Relaxed crystal structures

Na3VO4·3H2O (R3), relaxed in r2SCAN:
{"group": "R3", "cell": {"a": 8.438, "c": 7.711}, "sites": [["Na", "9b", 0.0188, 0.2318, 0], ["V", "3a", 0, 0, 0.5889], ["O", "3a", 0, 0, 0.809], ["O", "9b", 0.0831, 0.2171, 0.5049], ["O", "9b", 0.1243, 0.689, 0.8624], ["H", "9b", 0.0145, 0.6748, 0.1864], ["H", "9b", 0.0371, 0.8336, 0.3049]]}

NaV7O8 (Fm-3m), relaxed in r2SCAN:
{"group": "Fm-3m", "cell": {"a": 8.58}, "sites": [["Na", "4a", 0, 0, 0], ["V", "4b", 0.5, 0.5, 0.5], ["V", "24d", 0, 0.25, 0.25], ["O", "8c", 0.25, 0.25, 0.25], ["O", "24e", 0.2602, 0, 0]]}

NaV7O8 (Fmm2), relaxed in r2SCAN:
{"group": "Fmm2", "cell": {"a": 8.558, "b": 8.616, "c": 8.571}, "sites": [["Na", "4a", 0, 0, 0.125], ["V", "4a", 0, 0, 0.6321], ["V", "8b", 0.25, 0.25, 0.1207], ["V", "8c", 0, 0.2518, 0.3824], ["V", "8d", 0.2482, 0, 0.3601], ["O", "8b", 0.25, 0.25, 0.3709], ["O", "8d", 0.2627, 0, 0.1116], ["O", "8c", 0, 0.2596, 0.1312], ["O", "4a", 0, 0, 0.3908], ["O", "4a", 0, 0, 0.8653]]}

V(OH)2 (P-3m1), relaxed in r2SCAN:
{"group": "P-3m1", "cell": {"a": 3.226, "c": 4.577}, "sites": [["V", "1a", 0, 0, 0], ["O", "2d", "1/3", "2/3", 0.2314], ["H", "2d", "1/3", "2/3", 0.4419]]}
